Relaxed structures: Im-3m Ta(110) on P-6m2 MoP(10-11)

9 cells of Ta(110) on 5 of MoP(10-11), with [001] along [1-210]; the film is strained by +1.0% and −2.0% in the plane and +0.8% along its normal. The learned potential PET-MAD placed the film on the substrate, for up to three pairs of terminations. DFT then relaxed up to 6 Å on each side of the interface, with the rest of the substrate held and the rest of the film rigid, and the same atoms of each slab alone.

The interface (Mo30P30Ta45), relaxed in r2SCAN+rVV10:
105
Lattice="3.2292 0 0 -1.6146 21.1737 0 0 0 35.84" pbc="T T F"
P -0.002 1.174 6.751
P 1.612 5.409 6.751
P -0.002 9.643 6.751
P 1.612 13.878 6.751
P -0.002 18.113 6.751
Mo -0.002 3.618 7.261
Mo 1.613 7.853 7.261
Mo -0.002 12.088 7.261
Mo 1.613 16.322 7.261
Mo -0.002 20.557 7.261
P 1.612 2.971 8.891
P -0.003 7.205 8.891
P 1.612 11.44 8.891
P -0.003 15.675 8.891
P 1.612 19.91 8.891
Mo -0.002 1.138 9.252
Mo 1.613 5.373 9.252
Mo -0.002 9.608 9.252
Mo 1.613 13.843 9.252
Mo -0.002 18.077 9.252
P 1.612 0.536 10.983
P -0.003 4.771 10.983
P 1.612 9.005 10.983
P -0.003 13.24 10.983
P 1.612 17.475 10.983
Mo 1.614 2.959 11.341
Mo -0.001 7.194 11.341
Mo 1.613 11.428 11.341
Mo -0.001 15.663 11.341
Mo 1.613 19.898 11.341
P -0.001 2.381 13.11
P 1.614 6.612 13.104
P -0.001 10.851 13.071
P 1.614 15.09 13.122
P -0.001 19.317 13.091
Mo 1.614 0.565 13.438
Mo -0.001 4.807 13.415
Mo 1.614 9.028 13.398
Mo 0 13.278 13.424
Mo 1.614 17.501 13.441
P 1.614 4.203 15.139
P -0.001 8.384 15.101
P 1.614 12.694 15.15
P 0 0.002 15.181
P 0 16.867 15.188
Mo 0 2.42 15.544
Mo 1.614 6.633 15.549
Mo -0.001 10.847 15.474
Mo 0 19.32 15.534
Mo 1.614 15.091 15.587
P 1.614 10.185 17.253
P 1.614 18.725 17.314
Mo 1.617 4.185 17.485
Mo 0 8.415 17.455
Mo 1.615 12.549 17.536
P 1.616 1.803 17.648
P 0.001 14.366 17.625
Mo 0 16.872 17.597
Mo -1.613 21.171 17.572
P 0.002 5.993 17.79
Ta 0.003 2.739 19.657
Ta 1.619 9.908 19.738
Ta 1.618 14.713 19.738
Ta 1.618 0.308 19.836
Ta 0.002 12.335 19.771
Ta 1.619 19.146 19.787
Ta 1.62 5.168 19.881
Ta 0.006 7.572 19.905
Ta 0.005 16.945 20.144
Ta 1.619 2.788 22.079
Ta 0.004 9.891 22.138
Ta 1.618 12.242 22.116
Ta 0.004 0.447 22.151
Ta 0.004 5.12 22.198
Ta 1.62 7.552 22.209
Ta 0.004 14.575 22.177
Ta 0.003 19.29 22.222
Ta 1.618 16.924 22.32
Ta 1.619 0.458 24.518
Ta 0.004 2.811 24.518
Ta 1.619 5.163 24.518
Ta 0.004 7.516 24.518
Ta 1.619 9.869 24.518
Ta 0.004 12.221 24.518
Ta 1.619 14.574 24.518
Ta 0.004 16.927 24.518
Ta 1.619 19.279 24.518
Ta 0.003 0.46 26.894
Ta 1.618 2.813 26.894
Ta 0.003 5.165 26.894
Ta 1.618 7.518 26.894
Ta 0.003 9.871 26.894
Ta 1.618 12.223 26.894
Ta 0.003 14.576 26.894
Ta 1.618 16.929 26.894
Ta 0.003 19.281 26.894
Ta 1.614 0.458 29.121
Ta 0 2.811 29.121
Ta 1.614 5.163 29.121
Ta 0 7.516 29.121
Ta 1.614 9.868 29.121
Ta 0 12.221 29.121
Ta 1.614 14.574 29.121
Ta 0 16.926 29.121
Ta 1.614 19.279 29.121

The strained slab of Im-3m Ta(110) alone (Ta45), relaxed in r2SCAN+rVV10:
45
Lattice="3.2292 0 0 -1.6146 21.1737 0 0 0 22.4" pbc="T T F"
Ta 1.62 0.453 6.628
Ta 0.006 2.805 6.628
Ta 1.621 5.158 6.628
Ta 0.006 7.51 6.627
Ta 1.621 9.863 6.628
Ta 0.006 12.216 6.627
Ta 1.62 14.568 6.628
Ta 0.006 16.921 6.628
Ta 1.621 19.273 6.628
Ta 0.006 0.453 8.872
Ta 1.621 2.805 8.872
Ta 0.006 5.158 8.872
Ta 1.621 7.511 8.872
Ta 0.006 9.863 8.872
Ta 1.621 12.216 8.872
Ta 0.006 14.569 8.872
Ta 1.621 16.921 8.872
Ta 0.006 19.274 8.872
Ta 1.621 0.453 11.201
Ta 0.006 2.805 11.201
Ta 1.621 5.158 11.201
Ta 0.006 7.511 11.201
Ta 1.621 9.863 11.201
Ta 0.006 12.216 11.201
Ta 1.621 14.569 11.201
Ta 0.006 16.921 11.201
Ta 1.621 19.274 11.201
Ta 0.005 0.455 13.576
Ta 1.62 2.807 13.576
Ta 0.005 5.16 13.576
Ta 1.62 7.513 13.576
Ta 0.005 9.865 13.576
Ta 1.62 12.218 13.576
Ta 0.005 14.57 13.576
Ta 1.62 16.923 13.576
Ta 0.005 19.276 13.576
Ta 1.616 0.452 15.803
Ta 0.002 2.805 15.803
Ta 1.616 5.158 15.803
Ta 0.002 7.51 15.803
Ta 1.616 9.863 15.803
Ta 0.001 12.216 15.803
Ta 1.616 14.568 15.803
Ta 0.002 16.921 15.803
Ta 1.616 19.273 15.803
